Relaxed structures from a DFT study of the aqueous oxidation of the Si-Si bond of Si(OSiH3)(SiH3)(OH)-SiH3 (a cluster model of silicon with oxygen) by HO2⁻; 3 further explicit waters, multistep oxidation

They can include metastable forms and fragments. Learned potentials proposed many of the starting structures.

The reactants' complex (17 H, 7 O and 4 Si atoms, charge -1, singlet), relaxed in B3LYP-D4 in a continuum of water:
28
pbc="F F F"
O 0.938 -0.308 -0.258
Si -0.132 -1.026 0.706
Si -1.245 -2.786 -0.418
O -1.308 0.034 1.231
Si -2.517 1.046 0.773
Si 0.879 -1.808 2.69
O 0.319 -0.059 -2.75
O -0.975 0.577 -2.638
O -0.184 3.101 -2.087
O 1.323 2.305 0.022
O 3.552 -0.682 0.165
H 0.584 -0.186 -1.773
H -2.156 -3.533 0.496
H -2.068 -2.298 -1.561
H -0.266 -3.769 -0.963
H -3.362 1.318 1.962
H -1.967 2.325 0.267
H -3.351 0.419 -0.283
H -0.13 -2.337 3.652
H 1.63 -0.721 3.382
H 1.842 -2.91 2.413
H -0.731 1.532 -2.49
H 0.425 3.444 -2.759
H 0.389 2.885 -1.304
H 1.175 1.315 -0.031
H 0.931 2.574 0.867
H 3.829 0.09 0.679
H 2.576 -0.542 0.009

The products' complex (17 H, 7 O and 4 Si atoms, charge -1, singlet), relaxed in B3LYP-D4 in a continuum of water:
28
pbc="F F F"
O 0.563 -0.347 -0.126
Si -0.991 -0.689 -0.235
Si -1.464 -2.433 -1.72
O -1.627 -1.118 1.237
Si -1.227 -1.143 2.832
Si -1.707 2.237 -1.007
O -1.875 0.623 -0.731
O 1.86 0.612 -2.224
O 1.373 1.558 1.544
O 2.228 -2.243 0.747
O 2.412 2.913 -0.7
H 2.635 0.048 -2.361
H -0.779 -3.689 -1.304
H -0.995 -2.103 -3.095
H -2.922 -2.726 -1.804
H -1.223 0.231 3.391
H -2.24 -1.957 3.544
H 0.116 -1.746 3.028
H -1.229 2.932 0.214
H -3.036 2.772 -1.385
H -0.748 2.483 -2.11
H 1.37 0.202 -1.45
H 0.57 1.992 1.869
H 1.042 0.828 0.942
H 1.597 -1.539 0.425
H 1.948 -2.415 1.658
H 2.069 2.55 0.147
H 2.281 2.165 -1.325

An intermediate (17 H, 7 O and 4 Si atoms, charge -1, singlet), relaxed in B3LYP-D4 in a continuum of water:
28
pbc="F F F"
O -0.219 1.242 -0.664
Si 0.971 0.051 -0.497
Si 1.816 -0.519 1.642
O 2.266 1.279 -0.585
Si 2.306 2.904 -0.541
Si 1.826 -0.923 -2.469
O -0.252 -1.315 -0.214
O -1.137 -1.583 -1.352
O -3.706 -0.372 1.871
O -2.895 0.364 -0.603
O -1.734 -2.226 1.827
H -1.152 0.955 -0.607
H 1.856 0.703 2.502
H 3.235 -0.972 1.522
H 1.125 -1.567 2.451
H 3.729 3.341 -0.511
H 1.641 3.47 0.667
H 1.675 3.533 -1.735
H 1.335 -2.28 -2.848
H 3.314 -1.048 -2.387
H 1.576 -0.045 -3.655
H -1.884 -0.959 -1.176
H -3.506 0.305 2.536
H -2.985 -1.049 1.964
H -3.28 0.165 0.29
H -3.617 0.71 -1.148
H -1.167 -2.285 2.611
H -1.139 -1.878 1.108
